Relaxed surfaces of OsMoZn4 (F-43m)

Miller indices refer to the conventional cell with roughly a = 6.8 Å. A slab's termination, or an adsorbate's site, needn't be the most stable one. Unless it was free, the lattice is the bulk crystal's, which may come from another functional.

A (111) slab (6 Mo, 6 Os and 24 Zn atoms), relaxed in RPBE with the first 18 atoms held:
36
Lattice="4.9265 0 0 0 8.5328 0 0 0 25.1384" pbc="T T F"
Zn 2.463 4.261 6.06
Zn 0 8.527 6.06
Os 2.463 1.407 6.455
Os 0 5.673 6.455
Mo 0 2.845 6.952
Mo 2.463 7.112 6.952
Zn 2.463 2.868 8.55
Zn 0 7.135 8.55
Zn 1.207 0.694 8.556
Zn 3.72 0.694 8.556
Zn 1.257 4.96 8.556
Zn 3.67 4.96 8.556
Os 0 2.844 10.062
Os 2.463 7.11 10.062
Zn 2.463 1.422 10.567
Zn 0 5.688 10.567
Mo 0 0 11.068
Mo 2.463 4.266 11.068
Zn 2.463 0.003 12.573
Zn 1.235 2.13 12.572
Zn 3.691 2.13 12.572
Zn 0 4.269 12.573
Zn 1.228 6.397 12.572
Zn 3.699 6.397 12.572
Os 0 -0.001 13.92
Os 2.463 4.266 13.92
Zn 0 2.84 14.578
Zn 2.463 7.106 14.578
Mo 2.463 1.416 15.158
Mo 0 5.683 15.158
Zn 0 1.39 16.579
Zn 1.255 3.565 16.577
Zn 3.671 3.565 16.577
Zn 2.463 5.657 16.579
Zn 1.208 7.831 16.577
Zn 3.719 7.831 16.577

A (111) slab (6 Mo, 6 Os and 24 Zn atoms), relaxed in RPBE with the first 18 atoms held:
36
Lattice="4.9265 0 0 0 8.5328 0 0 0 25.1384" pbc="T T F"
Zn 0 1.391 6.058
Zn 1.256 3.565 6.057
Zn 3.671 3.565 6.057
Zn 2.463 5.657 6.058
Zn 1.208 7.831 6.057
Zn 3.719 7.831 6.057
Mo 2.463 1.417 7.478
Mo 0 5.684 7.478
Zn 0 2.841 8.056
Zn 2.463 7.107 8.056
Os 0 0.001 8.715
Os 2.463 4.267 8.715
Zn 2.463 0.001 10.062
Zn 1.233 2.132 10.062
Zn 3.693 2.132 10.062
Zn 0 4.268 10.062
Zn 1.23 6.398 10.062
Zn 3.696 6.398 10.062
Mo 2.463 4.265 11.531
Mo 0 8.532 11.531
Zn 2.463 1.422 12.064
Zn 0 5.689 12.064
Os 0 2.84 12.603
Os 2.463 7.107 12.603
Zn 1.207 0.693 14.07
Zn 3.72 0.693 14.07
Zn 2.463 2.868 14.077
Zn 1.257 4.959 14.07
Zn 3.67 4.959 14.07
Zn 0 7.134 14.077
Mo 0 2.846 15.665
Mo 2.463 7.112 15.665
Os 2.463 1.407 16.171
Os 0 5.673 16.171
Zn 2.463 4.261 16.565
Zn 0 8.527 16.565

A (111) slab with S added as an adsorbate (12 Mo, 12 Os, 1 S and 48 Zn atoms), relaxed in RPBE with the first 36 atoms held:
73
Lattice="4.9265 8.5328 0 -4.9265 8.5328 0 0 0 25.1384" pbc="T T F"
Zn 0 8.527 6.06
Zn -2.463 12.794 6.06
Zn 2.463 12.794 6.06
Zn 0 17.06 6.06
Os 0 5.673 6.455
Os -2.463 9.94 6.455
Os 2.463 9.94 6.455
Os 0 14.206 6.455
Mo 0 2.845 6.952
Mo -2.463 7.112 6.952
Mo 2.463 7.112 6.952
Mo 0 11.378 6.952
Zn 0 7.135 8.55
Zn -2.463 11.401 8.55
Zn 2.463 11.401 8.55
Zn 0 15.668 8.55
Zn -1.257 4.96 8.556
Zn 1.257 4.96 8.556
Zn -3.72 9.226 8.556
Zn -1.207 9.226 8.556
Zn 1.207 9.226 8.556
Zn 3.72 9.226 8.556
Zn -1.257 13.493 8.556
Zn 1.257 13.493 8.556
Os 0 2.844 10.062
Os -2.463 7.11 10.062
Os 2.463 7.11 10.062
Os 0 11.377 10.062
Zn 0 5.688 10.567
Zn -2.463 9.955 10.567
Zn 2.463 9.955 10.567
Zn 0 14.221 10.567
Mo 0 0 11.068
Mo -2.463 4.266 11.068
Mo 2.463 4.266 11.068
Mo 0 8.533 11.068
Zn 2.44 8.508 12.516
Zn -1.234 10.656 12.547
Zn 1.228 10.656 12.469
Zn -0.033 12.768 12.477
Zn -1.255 14.86 12.543
Zn -1.186 2.171 12.64
Zn -3.602 6.383 12.591
Zn 1.226 6.423 12.589
Zn 0.011 4.269 12.703
Zn -2.383 8.51 12.713
Zn -3.649 10.721 12.882
Zn -1.192 6.406 13.076
Os 4.859 8.462 13.514
Os 2.291 12.711 13.794
Os 0.185 8.667 14.004
Os 2.525 4.381 14.068
Zn 0.077 11.345 14.55
Zn 2.912 7.239 14.754
Mo 2.385 9.939 14.977
Mo 0.134 13.987 15.009
Mo 0.498 5.688 15.147
Mo -2.139 10.044 15.18
Zn -3.399 7.715 15.308
Zn 0.145 1.458 15.491
Zn -1.01 3.567 15.816
Zn -2.236 5.679 16.058
Zn -1.074 7.77 16.233
Zn 1.368 3.486 16.414
Zn 1.482 12.069 16.509
Zn 1.365 7.787 16.588
Zn -1.08 12.094 16.65
Zn 2.669 5.682 16.705
Zn 0.145 9.911 16.684
Zn 3.395 9.268 17.326
Zn 0.094 15.201 17.317
Zn -3.1 9.4 17.503
S -4.797 8.47 18.818

A (111) slab (12 Mo, 12 Os and 48 Zn atoms), relaxed in RPBE with the first 36 atoms held:
72
Lattice="4.9265 8.5328 0 -4.9265 8.5328 0 0 0 25.1384" pbc="T T F"
Zn 0 8.527 6.06
Zn -2.463 12.794 6.06
Zn 2.463 12.794 6.06
Zn 0 17.06 6.06
Os 0 5.673 6.455
Os -2.463 9.94 6.455
Os 2.463 9.94 6.455
Os 0 14.206 6.455
Mo 0 2.845 6.952
Mo -2.463 7.112 6.952
Mo 2.463 7.112 6.952
Mo 0 11.378 6.952
Zn 0 7.135 8.55
Zn -2.463 11.401 8.55
Zn 2.463 11.401 8.55
Zn 0 15.668 8.55
Zn -1.257 4.96 8.556
Zn 1.257 4.96 8.556
Zn -3.72 9.226 8.556
Zn -1.207 9.226 8.556
Zn 1.207 9.226 8.556
Zn 3.72 9.226 8.556
Zn -1.257 13.493 8.556
Zn 1.257 13.493 8.556
Os 0 2.844 10.062
Os -2.463 7.11 10.062
Os 2.463 7.11 10.062
Os 0 11.377 10.062
Zn 0 5.688 10.567
Zn -2.463 9.955 10.567
Zn 2.463 9.955 10.567
Zn 0 14.221 10.567
Mo 0 0 11.068
Mo -2.463 4.266 11.068
Mo 2.463 4.266 11.068
Mo 0 8.533 11.068
Zn -3.626 6.436 12.407
Zn 3.652 6.423 12.403
Zn 0 12.725 12.404
Zn -1.198 6.398 12.631
Zn 1.217 6.404 12.574
Zn -2.437 8.549 12.624
Zn 2.455 8.544 12.569
Zn -1.236 10.64 12.616
Zn 1.251 10.642 12.618
Zn -1.189 2.134 12.755
Zn 0.022 4.235 12.771
Zn -3.685 10.661 13.025
Os -2.236 12.949 13.845
Os 2.227 12.933 13.841
Os -0.014 16.795 13.834
Os 0.047 8.523 14.122
Zn 2.536 7.079 14.63
Mo 0.024 14.203 14.637
Zn -2.508 7.062 14.724
Zn 0.014 11.437 14.706
Mo 0.101 5.858 15.1
Mo 2.367 9.806 15.082
Mo -2.161 9.796 15.197
Zn -1.141 3.518 15.764
Zn 0.095 1.389 15.892
Zn 1.318 3.51 15.928
Zn 2.538 5.547 16.682
Zn -1.071 7.765 16.704
Zn 3.876 7.854 16.668
Zn 0.155 9.881 16.721
Zn 1.374 7.758 16.787
Zn 1.479 11.973 16.803
Zn -2.174 5.561 16.872
Zn -3.53 8.017 16.994
Zn -1.29 11.888 16.971
Zn 0.173 14.161 17.381
